Relaxed structures: amorphous Al0.5B0.5O0.6N0.6 on GaN

The learned potential PET-MAD made the insulator by melting and quenching. DFT then relaxed each cell, the stacks only partly.

A periodic stack with two interfaces, and hydrogen caps where the channel is cut (Al34B34Ga120H18N164O45), relaxed in r2SCAN:
415
Lattice="9.5674 5.5237 0 -9.5674 5.5237 0 0 0 47.7794" pbc="T T T"
Ga -1.574 2.849 0.004
Ga 6.447 5.482 0.001
Ga 0.047 5.596 0.013
Ga 3.26 5.563 0.004
Ga -6.372 5.501 0.127
Ga -4.812 8.264 0.06
Ga -1.59 8.33 0.066
N -3.14 1.837 0.561
N -0.03 1.85 0.632
N -4.743 4.578 0.615
N 1.652 4.638 0.63
N 4.823 4.594 0.62
N -1.592 4.67 0.625
N 3.256 7.399 0.638
N 3.138 1.843 0.675
N -7.948 4.599 0.675
N 8.051 4.67 0.652
N -3.194 7.392 0.685
N -0.017 7.384 0.707
Ga -3.183 1.842 2.566
Ga -0.007 1.834 2.584
Ga 3.175 1.846 2.614
Ga -4.773 4.591 2.581
Ga -1.595 4.62 2.588
Ga 1.604 4.608 2.58
Ga 4.785 4.602 2.592
Ga 7.989 4.617 2.593
Ga -3.186 7.365 2.609
Ga -0.002 7.365 2.614
Ga 3.197 7.376 2.578
Ga 1.59 10.122 2.606
N 0 0 3.237
N -4.784 2.762 3.237
N -1.595 2.762 3.237
N 1.595 2.762 3.237
N 4.784 2.762 3.237
N -6.378 5.524 3.237
N -3.189 5.524 3.237
N 0 5.524 3.237
N 3.189 5.524 3.237
N 6.378 5.524 3.237
N -1.595 8.286 3.237
N 1.595 8.286 3.237
Ga 0 0 5.194
Ga -4.784 2.762 5.194
Ga -1.595 2.762 5.194
Ga 1.595 2.762 5.194
Ga 4.784 2.762 5.194
Ga -6.378 5.524 5.194
Ga -3.189 5.524 5.194
Ga 0 5.524 5.194
Ga 3.189 5.524 5.194
Ga 6.378 5.524 5.194
Ga -1.595 8.286 5.194
Ga 1.595 8.286 5.194
N -3.189 1.841 5.835
N 0 1.841 5.835
N 3.189 1.841 5.835
N -7.973 4.603 5.835
N -4.784 4.603 5.835
N -1.595 4.603 5.835
N 1.595 4.603 5.835
N 4.784 4.603 5.835
N 7.973 4.603 5.835
N -3.189 7.365 5.835
N 0 7.365 5.835
N 3.189 7.365 5.835
Ga -3.189 1.841 7.791
Ga 0 1.841 7.791
Ga 3.189 1.841 7.791
Ga -7.973 4.603 7.791
Ga -4.784 4.603 7.791
Ga -1.595 4.603 7.791
Ga 1.595 4.603 7.791
Ga 4.784 4.603 7.791
Ga 7.973 4.603 7.791
Ga -3.189 7.365 7.791
Ga 0 7.365 7.791
Ga 3.189 7.365 7.791
N 0 0 8.432
N -4.784 2.762 8.432
N -1.595 2.762 8.432
N 1.595 2.762 8.432
N 4.784 2.762 8.432
N -6.378 5.524 8.432
N -3.189 5.524 8.432
N 0 5.524 8.432
N 3.189 5.524 8.432
N 6.378 5.524 8.432
N -1.595 8.286 8.432
N 1.595 8.286 8.432
Ga 0 0 10.389
Ga -4.784 2.762 10.389
Ga -1.595 2.762 10.389
Ga 1.595 2.762 10.389
Ga 4.784 2.762 10.389
Ga -6.378 5.524 10.389
Ga -3.189 5.524 10.389
Ga 0 5.524 10.389
Ga 3.189 5.524 10.389
Ga 6.378 5.524 10.389
Ga -1.595 8.286 10.389
Ga 1.595 8.286 10.389
N -3.189 1.841 11.029
N 0 1.841 11.029
N 3.189 1.841 11.029
N -7.973 4.603 11.029
N -4.784 4.603 11.029
N -1.595 4.603 11.029
N 1.595 4.603 11.029
N 4.784 4.603 11.029
N 7.973 4.603 11.029
N -3.189 7.365 11.029
N 0 7.365 11.029
N 3.189 7.365 11.029
H -3.189 1.841 12.049
H 0 1.841 12.049
H 3.189 1.841 12.049
H -7.973 4.603 12.049
H -1.595 4.603 12.049
H 4.784 4.603 12.049
H -3.189 7.365 12.049
H 0 7.365 12.049
H 3.189 7.365 12.049
H -3.189 1.841 16.009
H 0 1.841 16.009
H 3.189 1.841 16.009
H -7.973 4.603 16.009
H -1.595 4.603 16.009
H 4.784 4.603 16.009
H -3.189 7.365 16.009
H 0 7.365 16.009
H 3.189 7.365 16.009
N -3.189 1.841 17.029
N 0 1.841 17.029
N 3.189 1.841 17.029
N -7.973 4.603 17.029
N -4.784 4.603 17.029
N -1.595 4.603 17.029
N 1.595 4.603 17.029
N 4.784 4.603 17.029
N 7.973 4.603 17.029
N -3.189 7.365 17.029
N 0 7.365 17.029
N 3.189 7.365 17.029
Ga 0 0 17.669
Ga -4.784 2.762 17.669
Ga -1.595 2.762 17.669
Ga 1.595 2.762 17.669
Ga 4.784 2.762 17.669
Ga -6.378 5.524 17.669
Ga -3.189 5.524 17.669
Ga 0 5.524 17.669
Ga 3.189 5.524 17.669
Ga 6.378 5.524 17.669
Ga -1.595 8.286 17.669
Ga 1.595 8.286 17.669
N 0 0 19.626
N -4.784 2.762 19.626
N -1.595 2.762 19.626
N 1.595 2.762 19.626
N 4.784 2.762 19.626
N -6.378 5.524 19.626
N -3.189 5.524 19.626
N 0 5.524 19.626
N 3.189 5.524 19.626
N 6.378 5.524 19.626
N -1.595 8.286 19.626
N 1.595 8.286 19.626
Ga -3.189 1.841 20.266
Ga 0 1.841 20.266
Ga 3.189 1.841 20.266
Ga -7.973 4.603 20.266
Ga -4.784 4.603 20.266
Ga -1.595 4.603 20.266
Ga 1.595 4.603 20.266
Ga 4.784 4.603 20.266
Ga 7.973 4.603 20.266
Ga -3.189 7.365 20.266
Ga 0 7.365 20.266
Ga 3.189 7.365 20.266
N -3.189 1.841 22.223
N 0 1.841 22.223
N 3.189 1.841 22.223
N -7.973 4.603 22.223
N -4.784 4.603 22.223
N -1.595 4.603 22.223
N 1.595 4.603 22.223
N 4.784 4.603 22.223
N 7.973 4.603 22.223
N -3.189 7.365 22.223
N 0 7.365 22.223
N 3.189 7.365 22.223
Ga 0 0 22.863
Ga -4.784 2.762 22.863
Ga -1.595 2.762 22.863
Ga 1.595 2.762 22.863
Ga 4.784 2.762 22.863
Ga -6.378 5.524 22.863
Ga -3.189 5.524 22.863
Ga 0 5.524 22.863
Ga 3.189 5.524 22.863
Ga 6.378 5.524 22.863
Ga -1.595 8.286 22.863
Ga 1.595 8.286 22.863
N 0 0 24.82
N -4.784 2.762 24.82
N -1.595 2.762 24.82
N 1.595 2.762 24.82
N 4.784 2.762 24.82
N -6.378 5.524 24.82
N -3.189 5.524 24.82
N 0 5.524 24.82
N 3.189 5.524 24.82
N 6.378 5.524 24.82
N -1.595 8.286 24.82
N 1.595 8.286 24.82
Ga -4.804 4.591 25.447
Ga 1.605 4.608 25.45
Ga -6.382 7.355 25.406
Ga -0.003 7.359 25.432
Ga -3.186 1.847 25.515
Ga -0.012 1.851 25.477
Ga -7.974 4.614 25.478
Ga -1.606 4.59 25.476
Ga 4.784 4.62 25.459
Ga 7.972 4.608 25.462
Ga -3.199 7.337 25.457
Ga 3.216 7.373 25.521
N -4.911 4.56 27.326
N -6.391 7.348 27.317
N -3.138 1.814 27.439
N 0.006 1.86 27.436
N -1.62 4.575 27.426
N 1.61 4.62 27.396
N 4.769 4.618 27.401
N -3.239 7.261 27.44
N -0.027 7.326 27.386
N -1.582 10.079 27.409
N 3.221 7.394 27.519
N 1.557 10.135 27.471
Ga 4.759 2.755 27.882
Ga -1.64 8.227 27.946
Ga 1.62 2.767 27.963
Ga -6.386 5.529 28.042
Ga -0.019 5.468 27.959
Ga 1.577 8.267 27.961
Ga -3.306 5.325 28.095
Ga 6.39 5.498 28.127
Ga 9.519 5.541 28.073
Ga 3.204 5.568 28.128
Ga -1.591 2.746 28.189
Ga -4.641 2.773 28.342
N -3.783 4.229 29.628
O 5.072 6.918 29.775
O -1.838 7.882 29.845
O 1.02 8.217 29.796
O 0.027 0.358 29.915
N 4.501 2.845 29.91
N 2.2 2.9 29.86
O 0.1 5.529 29.872
B 3.359 3.834 29.991
N 6.575 5.021 29.971
N -6.38 5.973 30.024
B -6.243 7.398 30.009
N -1.665 2.808 30.107
N 3.03 5.219 30.113
B -2.797 3.599 30.517
Al -0.322 7.179 30.482
Al -3.246 8.829 30.493
B 5.792 6.025 30.586
Al 1.325 4.537 30.777
N 3.271 8.475 30.788
B 1.915 8.728 30.752
Al -8.041 5.797 30.914
Al -0.832 1.513 31.109
Al -5.121 4.41 31.129
Al 3.703 6.714 31.25
O 1.334 9.676 31.639
N -3.305 3.826 31.927
O 0.774 1.433 31.962
N 5.366 6.144 31.984
O -3.213 6.298 32.014
O 0 7.22 32.101
O -3.396 8.675 32.267
N 1.498 4.098 32.505
B -2.728 5.039 32.501
O -1.748 1.505 32.653
N -6.312 5.11 32.694
O 2.603 6.211 32.703
B -2.957 7.434 32.783
B 2.193 9.596 32.912
Al -3.573 2.193 33.009
B 2.63 4.79 33.015
Al 5.462 4.699 33.189
Al 1.23 2.507 33.316
O -1.729 5.059 33.41
B -6.383 6.211 33.447
Al 1.089 7.113 33.444
N 3.784 4.197 33.671
O 4.607 8.371 33.726
N 1.903 8.7 33.883
B -1.398 1.799 33.988
N 2.901 1.879 33.958
B -1.262 6.247 34.042
N -2.26 7.346 34.001
B 3.917 2.907 34.314
N -0.189 2.331 34.427
O 6.518 5.032 34.481
O -0.037 6.34 34.56
N -2.627 1.828 34.827
Al 3.421 8.446 34.966
B -3.02 7.787 35.127
N -4.491 8.066 35.122
B 6.318 6.064 35.322
B -0.269 3.238 35.546
B -2.684 2.966 35.778
O 3.409 6.879 35.761
O -1.525 3.636 36.041
O 0.76 3.771 36.196
O -3.831 3.323 36.306
N -6.33 4.112 36.483
N -2.77 7.615 36.519
B -4.24 7.708 36.53
N 5.526 5.983 36.583
B 4.246 6.656 36.782
B 2.019 9.857 36.92
O 7.665 5.175 37.107
O 0.842 10.03 37.358
B 6.37 5.319 37.527
O -5.123 7.439 37.524
Al -4.922 3.532 37.607
Al 0.166 4.253 37.787
Al -1.826 7.124 37.978
O 4.005 7.362 38.019
Al -0.682 10.22 38.203
O -0.624 2.78 38.494
N -1.033 5.583 38.638
O 1.522 4.665 38.755
O 6.041 4.758 38.755
B -4.72 7.118 38.809
B -0.541 1.652 39.02
O -1.044 8.627 38.995
N -4.132 4.182 39.07
N -3.308 7.022 39.177
N -0.538 0.429 39.532
Al -2.704 5.234 39.544
O -5.693 6.945 39.744
Al 3.295 7.143 39.728
Al 0.612 5.658 39.786
O 1.395 7.323 39.759
B 5.358 4.964 39.983
B -4.997 4.067 40.204
Al -2.684 8.385 40.193
N 4.257 5.743 40.345
Al 0.107 8.269 40.538
N 3.676 8.625 40.717
B -5.427 6.496 41.035
N 5.915 4.084 41.093
N -4.89 5.176 41.247
Al -0.159 0.447 41.346
O -2.516 5.136 41.447
O 0.649 9.762 41.435
N 0.283 5.49 41.527
N -1.461 7.912 41.508
O 0.988 1.634 41.691
Al 4.472 4.947 41.983
B -3.73 4.837 42.103
O -5.707 7.185 42.132
Al -1.204 6.178 42.203
O 2.969 4.083 42.33
Al 2.325 2.384 42.448
Al -5.844 3.948 42.392
N 7.869 5.736 42.416
Al -2.178 9.355 42.527
Al 1.516 5.042 42.706
B 6.667 6.12 42.839
B 0.96 9.598 42.837
N -4.087 4.12 43.262
N 5.379 6.123 43.284
N -7.348 4.402 43.385
O 2.112 6.382 43.6
O -0.151 9.243 43.582
O 0.984 3.617 43.73
N -1.469 6.119 44.035
N -3.113 8.9 44.048
O 2.137 1.674 44.219
B 1.36 2.715 44.674
Al -7.516 5.516 44.817
Al -2.614 7.274 44.836
Al -3.364 4.001 44.91
B -0.998 5.3 45.047
Al 5 6.363 45.054
Al 1.813 6.494 45.247
B 6.815 3.973 45.27
Al 0.017 9.05 45.316
N -1.517 3.906 45.513
O -4.247 2.548 45.79
B -0.075 3.881 45.773
N -3.639 5.779 45.801
O -9.031 5.229 45.856
O 6.29 5.2 45.87
N 0.267 5.358 45.866
O 3.459 5.893 45.93
B -4.94 6.423 45.877
N 0.878 2.836 46.005
O -6.128 5.625 45.988
N 1.386 8.082 45.962
N -1.737 8.625 45.99
O -5.005 7.767 46.059
Ga -4.737 2.75 47.664
Ga 1.576 2.78 47.747
Ga -9.473 5.547 47.704
Ga -3.193 5.592 47.725
Ga 1.609 8.275 47.756

A periodic stack with two interfaces, and hydrogen caps where the channel is cut (Al34B34Ga120H18N164O45), relaxed in r2SCAN:
415
Lattice="9.5674 5.5237 0 -9.5674 5.5237 0 0 0 47.3466" pbc="T T T"
Ga -4.795 2.788 0
Ga -6.243 5.541 0.016
Ga 1.603 2.75 0.111
Ga -3.166 5.535 0.085
Ga -1.593 8.294 0.11
Ga 6.372 5.545 0.192
N -7.862 4.562 0.54
N -3.182 1.862 0.613
N -1.593 4.582 0.628
N 4.745 4.629 0.597
N 3.195 7.311 0.605
N 0.02 1.778 0.676
N -4.727 4.61 0.707
N 1.525 4.607 0.676
N 7.974 4.628 0.662
N -6.331 7.366 0.678
N -3.202 7.38 0.677
N 0.021 7.4 0.655
Ga 0.001 1.829 2.602
Ga -3.188 1.858 2.605
Ga -4.779 4.608 2.629
Ga -1.586 4.602 2.592
Ga 1.579 4.608 2.612
Ga 4.766 4.603 2.612
Ga -6.371 7.361 2.615
Ga -3.196 7.367 2.62
Ga 0.014 7.368 2.588
Ga 3.182 7.359 2.573
Ga -1.583 10.13 2.629
Ga 1.614 10.114 2.55
N 0 0 3.237
N -4.784 2.762 3.237
N -1.595 2.762 3.237
N 1.595 2.762 3.237
N 4.784 2.762 3.237
N -6.378 5.524 3.237
N -3.189 5.524 3.237
N 0 5.524 3.237
N 3.189 5.524 3.237
N 6.378 5.524 3.237
N -1.595 8.286 3.237
N 1.595 8.286 3.237
Ga 0 0 5.194
Ga -4.784 2.762 5.194
Ga -1.595 2.762 5.194
Ga 1.595 2.762 5.194
Ga 4.784 2.762 5.194
Ga -6.378 5.524 5.194
Ga -3.189 5.524 5.194
Ga 0 5.524 5.194
Ga 3.189 5.524 5.194
Ga 6.378 5.524 5.194
Ga -1.595 8.286 5.194
Ga 1.595 8.286 5.194
N -3.189 1.841 5.835
N 0 1.841 5.835
N 3.189 1.841 5.835
N -7.973 4.603 5.835
N -4.784 4.603 5.835
N -1.595 4.603 5.835
N 1.595 4.603 5.835
N 4.784 4.603 5.835
N 7.973 4.603 5.835
N -3.189 7.365 5.835
N 0 7.365 5.835
N 3.189 7.365 5.835
Ga -3.189 1.841 7.792
Ga 0 1.841 7.792
Ga 3.189 1.841 7.792
Ga -7.973 4.603 7.792
Ga -4.784 4.603 7.792
Ga -1.595 4.603 7.792
Ga 1.595 4.603 7.792
Ga 4.784 4.603 7.792
Ga 7.973 4.603 7.792
Ga -3.189 7.365 7.792
Ga 0 7.365 7.792
Ga 3.189 7.365 7.792
N 0 0 8.432
N -4.784 2.762 8.432
N -1.595 2.762 8.432
N 1.595 2.762 8.432
N 4.784 2.762 8.432
N -6.378 5.524 8.432
N -3.189 5.524 8.432
N 0 5.524 8.432
N 3.189 5.524 8.432
N 6.378 5.524 8.432
N -1.595 8.286 8.432
N 1.595 8.286 8.432
Ga 0 0 10.389
Ga -4.784 2.762 10.389
Ga -1.595 2.762 10.389
Ga 1.595 2.762 10.389
Ga 4.784 2.762 10.389
Ga -6.378 5.524 10.389
Ga -3.189 5.524 10.389
Ga 0 5.524 10.389
Ga 3.189 5.524 10.389
Ga 6.378 5.524 10.389
Ga -1.595 8.286 10.389
Ga 1.595 8.286 10.389
N -3.189 1.841 11.029
N 0 1.841 11.029
N 3.189 1.841 11.029
N -7.973 4.603 11.029
N -4.784 4.603 11.029
N -1.595 4.603 11.029
N 1.595 4.603 11.029
N 4.784 4.603 11.029
N 7.973 4.603 11.029
N -3.189 7.365 11.029
N 0 7.365 11.029
N 3.189 7.365 11.029
H -3.189 1.841 12.049
H 0 1.841 12.049
H 3.189 1.841 12.049
H -7.973 4.603 12.049
H -1.595 4.603 12.049
H 4.784 4.603 12.049
H -3.189 7.365 12.049
H 0 7.365 12.049
H 3.189 7.365 12.049
H -3.189 1.841 16.009
H 0 1.841 16.009
H 3.189 1.841 16.009
H -7.973 4.603 16.009
H -1.595 4.603 16.009
H 4.784 4.603 16.009
H -3.189 7.365 16.009
H 0 7.365 16.009
H 3.189 7.365 16.009
N -3.189 1.841 17.029
N 0 1.841 17.029
N 3.189 1.841 17.029
N -7.973 4.603 17.029
N -4.784 4.603 17.029
N -1.595 4.603 17.029
N 1.595 4.603 17.029
N 4.784 4.603 17.029
N 7.973 4.603 17.029
N -3.189 7.365 17.029
N 0 7.365 17.029
N 3.189 7.365 17.029
Ga 0 0 17.669
Ga -4.784 2.762 17.669
Ga -1.595 2.762 17.669
Ga 1.595 2.762 17.669
Ga 4.784 2.762 17.669
Ga -6.378 5.524 17.669
Ga -3.189 5.524 17.669
Ga 0 5.524 17.669
Ga 3.189 5.524 17.669
Ga 6.378 5.524 17.669
Ga -1.595 8.286 17.669
Ga 1.595 8.286 17.669
N 0 0 19.626
N -4.784 2.762 19.626
N -1.595 2.762 19.626
N 1.595 2.762 19.626
N 4.784 2.762 19.626
N -6.378 5.524 19.626
N -3.189 5.524 19.626
N 0 5.524 19.626
N 3.189 5.524 19.626
N 6.378 5.524 19.626
N -1.595 8.286 19.626
N 1.595 8.286 19.626
Ga -3.189 1.841 20.266
Ga 0 1.841 20.266
Ga 3.189 1.841 20.266
Ga -7.973 4.603 20.266
Ga -4.784 4.603 20.266
Ga -1.595 4.603 20.266
Ga 1.595 4.603 20.266
Ga 4.784 4.603 20.266
Ga 7.973 4.603 20.266
Ga -3.189 7.365 20.266
Ga 0 7.365 20.266
Ga 3.189 7.365 20.266
N -3.189 1.841 22.223
N 0 1.841 22.223
N 3.189 1.841 22.223
N -7.973 4.603 22.223
N -4.784 4.603 22.223
N -1.595 4.603 22.223
N 1.595 4.603 22.223
N 4.784 4.603 22.223
N 7.973 4.603 22.223
N -3.189 7.365 22.223
N 0 7.365 22.223
N 3.189 7.365 22.223
Ga 0 0 22.863
Ga -4.784 2.762 22.863
Ga -1.595 2.762 22.863
Ga 1.595 2.762 22.863
Ga 4.784 2.762 22.863
Ga -6.378 5.524 22.863
Ga -3.189 5.524 22.863
Ga 0 5.524 22.863
Ga 3.189 5.524 22.863
Ga 6.378 5.524 22.863
Ga -1.595 8.286 22.863
Ga 1.595 8.286 22.863
N 0 0 24.82
N -4.784 2.762 24.82
N -1.595 2.762 24.82
N 1.595 2.762 24.82
N 4.784 2.762 24.82
N -6.378 5.524 24.82
N -3.189 5.524 24.82
N 0 5.524 24.82
N 3.189 5.524 24.82
N 6.378 5.524 24.82
N -1.595 8.286 24.82
N 1.595 8.286 24.82
Ga -7.963 4.599 25.44
Ga -4.78 4.596 25.448
Ga -1.6 4.605 25.389
Ga 1.596 4.602 25.435
Ga 0.008 1.832 25.456
Ga 3.198 1.855 25.475
Ga 4.775 4.601 25.458
Ga -3.19 7.384 25.539
Ga -0.013 7.381 25.465
Ga 3.19 7.367 25.459
Ga 6.372 7.364 25.454
Ga -1.612 10.115 25.502
N -1.616 4.595 27.291
N -0.003 1.792 27.434
N -3.19 1.856 27.422
N 3.191 1.87 27.419
N -7.93 4.593 27.374
N -4.77 4.583 27.399
N 1.561 4.599 27.367
N 4.734 4.63 27.372
N -0.044 7.398 27.41
N 3.194 7.379 27.412
N 7.898 4.591 27.498
N -3.203 7.389 27.571
Ga -1.578 2.781 27.92
Ga -0.038 5.519 27.885
Ga -6.351 5.556 27.947
Ga 1.576 2.761 28.044
Ga -3.174 5.505 27.997
Ga 3.143 5.527 28.013
Ga 6.278 5.541 28.031
Ga 1.59 8.271 28.028
Ga 0.006 10.986 28.012
Ga 4.781 8.28 28.085
Ga 4.729 2.828 28.263
Ga -1.605 8.291 28.299
O -0.553 5.516 29.69
O 0.209 10.397 29.723
O 1.567 3.035 29.841
O -1.447 3.178 29.757
O -3.025 5.012 29.827
O -5.872 5.567 29.785
O 2.754 5.725 29.845
O 5.688 5.932 29.857
N 4.511 3.327 30.009
N 1.396 8.144 29.978
N 4.787 8.188 30.108
B 0.225 9.106 30.058
B -1.603 4.578 30.247
N -1.038 8.36 30.284
B 5.867 7.206 30.46
Al 3 7.36 30.621
Al 2.895 3.985 30.655
Al -4.618 4.492 30.71
Al 0.036 6.857 30.742
B -6.79 5.597 30.889
B -1.366 2.355 31.015
O -7.865 6.33 31.043
Al 5.241 4.543 31.071
B 1.31 2.185 31.216
N -2.588 1.766 31.382
N -0.097 2.518 31.681
O -6.269 4.624 31.729
N -1.432 4.632 31.738
O 2.378 2.806 31.959
O 6.712 4.541 31.96
B -2.432 5.61 32.047
O -2.415 6.918 32.01
Al -1.894 8.57 32.028
O -3.771 5.081 32.244
B -0.239 3.851 32.269
N 3.781 4.981 32.252
N 0.489 6.86 32.505
N 3.048 7.447 32.5
Al 6.786 6.147 32.933
B 4.019 6.31 32.911
B 1.58 7.689 32.944
N 0.688 4.474 33.126
Al -6.393 3.69 33.262
Al 2.444 3.92 33.293
B 0.224 5.773 33.469
B -4.084 5.154 33.622
N 5.15 6.607 33.74
O 1.512 8.832 33.661
N -1.561 8.652 33.85
N 8.2 5.753 34.034
N -5.086 4.399 34.2
B -1.354 9.932 34.167
O -3.222 5.87 34.501
O -0.452 5.967 34.66
O 2.667 3.28 34.834
Al -1.806 7.17 34.877
B -1.265 0.781 35.461
Al 5.24 7.168 35.566
O -0.564 1.935 35.733
Al -4.295 4.852 35.759
O 6.783 6.362 35.967
B 2.737 3.357 36.165
O -3.556 3.303 36.256
N 8.47 5.064 36.459
N -1.4 7.331 36.596
O -4.758 8.215 36.572
B 7.039 5.2 36.734
Al -0.357 5.745 36.662
N 3.424 4.522 36.785
N 3.917 6.988 36.811
O 2.058 2.341 36.918
N -5.147 5.891 36.852
B 2.89 5.902 36.876
B 4.781 4.042 36.969
Al 0.368 1.696 37.146
O -8.372 5.437 37.056
N 1.461 6.235 37.093
B 0.048 10.131 37.176
B -4.482 7.092 37.339
N 6.025 4.58 37.45
B -2.853 3.687 37.454
N -1.848 4.667 37.488
Al -6.781 6.246 37.474
B -0.916 7.842 37.785
N 0.026 8.96 38.092
Al 1.6 7.752 38.231
Al 4.457 7.685 38.435
O -3.56 3.214 38.643
N -3.866 7.077 38.61
O 3.04 8.842 38.645
Al -2.507 5.915 38.748
N -0.104 1.643 38.87
O -1.009 6.922 38.891
Al 6.098 4.887 39.261
N -6.633 6.476 39.294
O 4.796 6.263 39.517
B -1.272 1.209 39.649
N 7.802 5.351 39.706
Al -6.826 4.644 39.853
O 1.404 7.32 39.915
Al -5.104 7.556 39.925
Al -0.44 9.663 39.946
Al 1.27 1.321 40.01
N 4.751 3.887 40.037
B 4.031 5.118 40.111
Al -2.767 3.527 40.4
O -8.535 5.019 40.361
O -1.793 2.15 40.479
N -2.344 5.349 40.572
Al -0.743 6.475 40.648
N 2.794 5.339 40.699
B 1.664 6.217 40.681
O -0.979 8.276 41.081
O 1.61 2.504 41.343
O -6.022 4.314 41.273
N 0.581 5.686 41.51
O -4.8 6.741 41.505
O -3.859 3.138 41.736
Al 1.728 4.307 41.726
Al -3.24 6.173 41.997
Al -5.895 5.42 42.527
B -1.171 8.22 42.49
B -3.929 2.273 42.697
B 1.612 2.211 42.78
N -2.031 7.155 42.984
O 0.409 1.652 43.206
O -6.793 6.81 43.233
N -0.501 9.164 43.336
N 2.027 3.642 43.418
N 4.605 7.006 43.448
N -2.726 1.74 43.484
O -4.323 5.409 43.549
O -6.835 4.148 43.747
B 5.776 6.364 43.978
Al 1.054 9.424 44.216
Al 3.502 8.187 44.405
B -2.018 2.293 44.456
Al 3.294 2.026 44.717
N 6.225 5.139 44.72
Al -1.639 6.818 44.721
Al -1.465 9.903 44.667
B 1.893 3.923 44.757
Al 0.288 1.573 44.891
B -4.32 5.637 44.88
B 5.379 4.101 44.973
B 1.209 6.387 45.226
N 1.769 7.759 45.246
N 4.642 3.105 45.396
O 2.206 5.264 45.376
N -0.136 5.99 45.421
N 0.073 10.801 45.402
N -1.235 2.521 45.489
O -3.089 5.798 45.527
N 1.734 2.666 45.592
O -4.919 3.185 45.617
O -5.517 6.03 45.562
O -1.843 8.407 45.632
Ga 1.629 8.224 47.193
Ga -1.541 2.739 47.327
Ga 4.797 2.769 47.328
Ga -0.062 5.541 47.271
Ga 3.079 5.482 47.338
Ga 0.062 10.983 47.299
